Relaxed structures: P-3m1 Ho2O2Se(0001) on Pnnm FeAs2(010)

7 cells of Ho2O2Se(0001) on 6 of FeAs2(010), with [41-50] along [103]; the film is strained by +4.5% and −1.1% in the plane and −1.1% along its normal. The learned potential PET-MAD placed the film on the substrate, for up to three pairs of terminations. DFT then relaxed up to 6 Å on each side of the interface, with the rest of the substrate held and the rest of the film rigid, and the same atoms of each slab alone.

The interface (96 As, 48 Fe, 42 Ho, 42 O and 21 Se atoms), relaxed in r2SCAN+rVV10:
249
Lattice="8.5907 5.2411 0 -8.5907 5.2411 0 0 0 57.6" pbc="T T F"
As -5.724 4.291 7.192
As -2.861 4.291 7.192
As 0.003 4.291 7.192
As 2.867 4.291 7.192
As 5.73 4.291 7.192
As 0.003 9.532 7.192
Fe -4.296 2.688 8.15
Fe -1.433 2.688 8.15
Fe 1.431 2.688 8.15
Fe 4.295 2.688 8.15
Fe -1.433 7.929 8.15
Fe 1.431 7.929 8.15
As 0.005 0.962 8.835
As -5.722 6.203 8.835
As -2.859 6.203 8.835
As 0.005 6.203 8.835
As 2.868 6.203 8.835
As 5.732 6.203 8.835
As -4.294 3.563 10.222
As -1.43 3.563 10.222
As 1.433 3.563 10.222
As 4.297 3.563 10.222
As -1.43 8.804 10.222
As 1.433 8.804 10.222
Fe 0.003 0.005 11.011
Fe -5.724 5.246 11.011
Fe -2.861 5.246 11.011
Fe 0.003 5.246 11.011
Fe 2.866 5.246 11.011
Fe 5.73 5.246 11.011
As -1.43 1.667 11.828
As 1.434 1.667 11.828
As -4.293 6.908 11.828
As -1.43 6.908 11.828
As 1.434 6.908 11.828
As 4.297 6.908 11.828
As -5.727 4.306 13.148
As -2.864 4.306 13.148
As 0 4.306 13.148
As 2.864 4.306 13.148
As 5.727 4.306 13.148
As 0 9.547 13.148
Fe -4.295 2.621 13.966
Fe -1.432 2.621 13.966
Fe 1.432 2.621 13.966
Fe 4.295 2.621 13.966
Fe -1.432 7.862 13.966
Fe 1.432 7.862 13.966
As 0 0.936 14.784
As -5.727 6.177 14.784
As -2.864 6.177 14.784
As 0 6.177 14.784
As 2.864 6.177 14.784
As 5.727 6.177 14.784
As -4.295 3.556 16.124
As -1.432 3.556 16.124
As 1.432 3.556 16.124
As 4.295 3.556 16.124
As -1.432 8.797 16.124
As 1.432 8.797 16.124
Fe 0 0 16.942
Fe -5.727 5.241 16.942
Fe -2.864 5.241 16.942
Fe 0 5.241 16.942
Fe 2.864 5.241 16.942
Fe 5.727 5.241 16.942
As -1.432 1.685 17.76
As 1.432 1.685 17.76
As -4.295 6.926 17.76
As -1.432 6.926 17.76
As 1.432 6.926 17.76
As 4.295 6.926 17.76
As -5.727 4.306 19.1
As -2.864 4.306 19.1
As 0 4.306 19.1
As 2.864 4.306 19.1
As 5.727 4.306 19.1
As 0 9.547 19.1
Fe -4.295 2.621 19.918
Fe -1.432 2.621 19.918
Fe 1.432 2.621 19.918
Fe 4.295 2.621 19.918
Fe -1.432 7.862 19.918
Fe 1.432 7.862 19.918
As 0 0.936 20.736
As -5.727 6.177 20.736
As -2.864 6.177 20.736
As 0 6.177 20.736
As 2.864 6.177 20.736
As 5.727 6.177 20.736
As -4.295 3.556 22.076
As -1.432 3.556 22.076
As 1.432 3.556 22.076
As 4.295 3.556 22.076
As -1.432 8.797 22.076
As 1.432 8.797 22.076
Fe 0 0 22.894
Fe -5.727 5.241 22.894
Fe -2.864 5.241 22.894
Fe 0 5.241 22.894
Fe 2.864 5.241 22.894
Fe 5.727 5.241 22.894
As -1.432 1.685 23.712
As 1.432 1.685 23.712
As -4.295 6.926 23.712
As -1.432 6.926 23.712
As 1.432 6.926 23.712
As 4.295 6.926 23.712
As -5.727 4.288 25.044
As -2.866 4.283 25.043
As -0.002 4.29 25.04
As 2.858 4.293 25.045
As 5.723 4.291 25.04
As -0.003 9.533 25.032
Fe -1.438 2.621 25.888
Fe 1.427 2.622 25.877
Fe 4.291 2.62 25.871
Fe 4.291 7.845 25.921
Fe -1.434 7.861 25.86
Fe 1.431 7.869 25.861
As -0.004 0.942 26.649
As -5.735 6.185 26.649
As -2.864 6.178 26.634
As 0.001 6.181 26.642
As 2.847 6.171 26.674
As 5.726 6.168 26.671
As 4.268 3.551 28.041
As -1.431 8.797 28.013
As 1.427 8.824 28.006
As -4.301 3.624 28.066
As -1.421 3.586 28.065
As 1.413 3.557 28.061
Fe -0.016 0.057 28.716
Fe -5.75 5.314 28.731
Fe -2.855 5.311 28.717
Fe 0.012 5.326 28.733
Fe 5.722 5.244 28.751
Fe 2.84 5.271 28.771
As 4.28 6.845 29.641
As -1.47 1.584 29.7
As 1.407 1.661 29.718
As -4.289 6.91 29.657
As -1.433 6.916 29.651
As 1.455 6.937 29.685
O 4.261 7.206 31.472
O -6.875 4.888 31.944
O 3.016 3.555 32.002
O 6.677 4.227 31.957
O -0.631 2.939 32.103
O -3.131 5.638 32.051
O 0.458 6.446 32.195
Ho -0.301 0.55 32.408
Ho -5.233 6.475 32.406
Ho -2.635 3.584 32.534
Ho 4.668 4.853 32.487
Ho -1.555 7.224 32.54
Ho 2.015 8.003 32.466
Ho 0.992 4.279 32.578
Se 1.354 1.974 34.428
Se -4.811 4.196 34.389
Se 2.634 5.789 34.426
Se 6.233 6.501 34.377
Se -3.598 7.971 34.44
Se 0.093 8.779 34.447
Se -1.113 4.993 34.522
Ho -0.705 2.749 36.372
Ho 2.97 3.499 36.376
Ho 6.653 4.246 36.377
Ho -6.842 4.995 36.369
Ho -3.163 5.736 36.379
Ho 0.522 6.501 36.375
Ho 4.204 7.249 36.374
O -0.313 0.521 36.922
O -2.767 3.516 36.922
O 0.915 4.265 36.922
O 4.596 5.014 36.922
O -5.221 6.511 36.922
O -1.54 7.26 36.922
O 2.142 8.009 36.922
O -0.69 2.722 38.602
O 2.992 3.47 38.602
O 6.674 4.219 38.602
O -6.826 4.968 38.602
O -3.144 5.717 38.602
O 0.538 6.465 38.602
O 4.219 7.214 38.602
Ho -0.296 0.499 39.15
Ho -2.751 3.494 39.15
Ho 0.931 4.242 39.15
Ho 4.613 4.991 39.15
Ho -5.205 6.489 39.15
Ho -1.524 7.237 39.15
Ho 2.158 7.986 39.15
Se 1.339 1.998 41.097
Se -4.797 4.244 41.097
Se -1.115 4.992 41.097
Se 2.567 5.741 41.097
Se 6.248 6.49 41.097
Se -3.57 7.987 41.097
Se 0.112 8.736 41.097
Ho -0.705 2.746 43.044
Ho 2.976 3.495 43.044
Ho 6.658 4.244 43.044
Ho -6.842 4.992 43.044
Ho -3.16 5.741 43.044
Ho 0.522 6.49 43.044
Ho 4.203 7.239 43.044
O -0.313 0.521 43.592
O -2.767 3.516 43.592
O 0.915 4.265 43.592
O 4.596 5.014 43.592
O -5.221 6.511 43.592
O -1.54 7.26 43.592
O 2.142 8.009 43.592
O -0.69 2.722 45.272
O 2.992 3.47 45.272
O 6.674 4.219 45.272
O -6.826 4.968 45.272
O -3.144 5.717 45.272
O 0.538 6.465 45.272
O 4.219 7.214 45.272
Ho -0.3 0.5 45.839
Ho -2.755 3.495 45.839
Ho 0.927 4.244 45.839
Ho 4.609 4.993 45.839
Ho -5.209 6.49 45.839
Ho -1.528 7.239 45.839
Ho 2.154 7.988 45.839
Se 1.338 1.992 47.823
Se -4.798 4.238 47.823
Se -1.117 4.987 47.823
Se 2.565 5.736 47.823
Se 6.247 6.485 47.823
Se -3.571 7.982 47.823
Se 0.111 8.731 47.823
Ho -0.704 2.735 49.809
Ho 2.978 3.484 49.809
Ho 6.659 4.233 49.809
Ho -6.84 4.981 49.809
Ho -3.159 5.73 49.809
Ho 0.523 6.479 49.809
Ho 4.205 7.228 49.809
O -0.3 0.489 50.361
O -2.755 3.483 50.361
O 0.927 4.232 50.361
O 4.609 4.981 50.361
O -5.209 6.479 50.361
O -1.528 7.227 50.361
O 2.154 7.976 50.361

The strained slab of P-3m1 Ho2O2Se(0001) alone (42 Ho, 42 O and 21 Se atoms), relaxed in r2SCAN+rVV10:
105
Lattice="8.5907 5.2411 0 -8.5907 5.2411 0 0 0 32" pbc="T T F"
O -0.721 2.773 6.841
O 2.961 3.521 6.841
O 6.643 4.27 6.841
O -6.857 5.019 6.841
O -3.175 5.767 6.841
O 0.506 6.516 6.841
O 4.188 7.265 6.841
Ho -0.313 0.514 7.39
Ho -2.768 3.509 7.39
Ho 0.914 4.257 7.39
Ho 4.596 5.006 7.39
Ho -5.222 6.504 7.39
Ho -1.54 7.253 7.39
Ho 2.141 8.001 7.39
Se 1.319 2.022 9.334
Se -4.817 4.268 9.334
Se -1.136 5.016 9.334
Se 2.546 5.765 9.334
Se 6.228 6.514 9.334
Se -3.59 8.011 9.334
Se 0.092 8.76 9.334
Ho -0.728 2.768 11.281
Ho 2.954 3.517 11.281
Ho 6.636 4.265 11.281
Ho -6.864 5.014 11.281
Ho -3.182 5.763 11.281
Ho 0.499 6.512 11.281
Ho 4.181 7.26 11.281
O -0.333 0.54 11.827
O -2.787 3.535 11.827
O 0.894 4.284 11.827
O 4.576 5.032 11.827
O -5.242 6.53 11.827
O -1.56 7.278 11.827
O 2.122 8.027 11.827
O -0.71 2.74 13.507
O 2.972 3.489 13.507
O 6.654 4.237 13.507
O -6.846 4.986 13.507
O -3.164 5.735 13.507
O 0.517 6.484 13.507
O 4.199 7.232 13.507
Ho -0.317 0.517 14.055
Ho -2.771 3.512 14.055
Ho 0.911 4.261 14.055
Ho 4.592 5.01 14.055
Ho -5.226 6.507 14.055
Ho -1.544 7.256 14.055
Ho 2.138 8.005 14.055
Se 1.319 2.016 16.002
Se -4.817 4.262 16.002
Se -1.135 5.011 16.002
Se 2.546 5.76 16.002
Se 6.228 6.508 16.002
Se -3.59 8.006 16.002
Se 0.092 8.754 16.002
Ho -0.726 2.764 17.949
Ho 2.956 3.513 17.949
Ho 6.638 4.262 17.949
Ho -6.862 5.011 17.949
Ho -3.18 5.759 17.949
Ho 0.501 6.508 17.949
Ho 4.183 7.257 17.949
O -0.333 0.54 18.497
O -2.787 3.535 18.497
O 0.894 4.284 18.497
O 4.576 5.032 18.497
O -5.242 6.53 18.497
O -1.56 7.278 18.497
O 2.122 8.027 18.497
O -0.71 2.74 20.177
O 2.972 3.489 20.177
O 6.654 4.237 20.177
O -6.846 4.986 20.177
O -3.164 5.735 20.177
O 0.517 6.484 20.177
O 4.199 7.232 20.177
Ho -0.321 0.519 20.744
Ho -2.775 3.514 20.744
Ho 0.906 4.263 20.744
Ho 4.588 5.011 20.744
Ho -5.23 6.509 20.744
Ho -1.548 7.257 20.744
Ho 2.134 8.006 20.744
Se 1.318 2.01 22.728
Se -4.819 4.257 22.728
Se -1.137 5.005 22.728
Se 2.545 5.754 22.728
Se 6.227 6.503 22.728
Se -3.591 8 22.728
Se 0.09 8.749 22.728
Ho -0.725 2.754 24.714
Ho 2.957 3.502 24.714
Ho 6.639 4.251 24.714
Ho -6.861 5 24.714
Ho -3.179 5.749 24.714
Ho 0.503 6.497 24.714
Ho 4.185 7.246 24.714
O -0.321 0.507 25.266
O -2.775 3.502 25.266
O 0.907 4.251 25.266
O 4.588 4.999 25.266
O -5.23 6.497 25.266
O -1.548 7.246 25.266
O 2.134 7.994 25.266
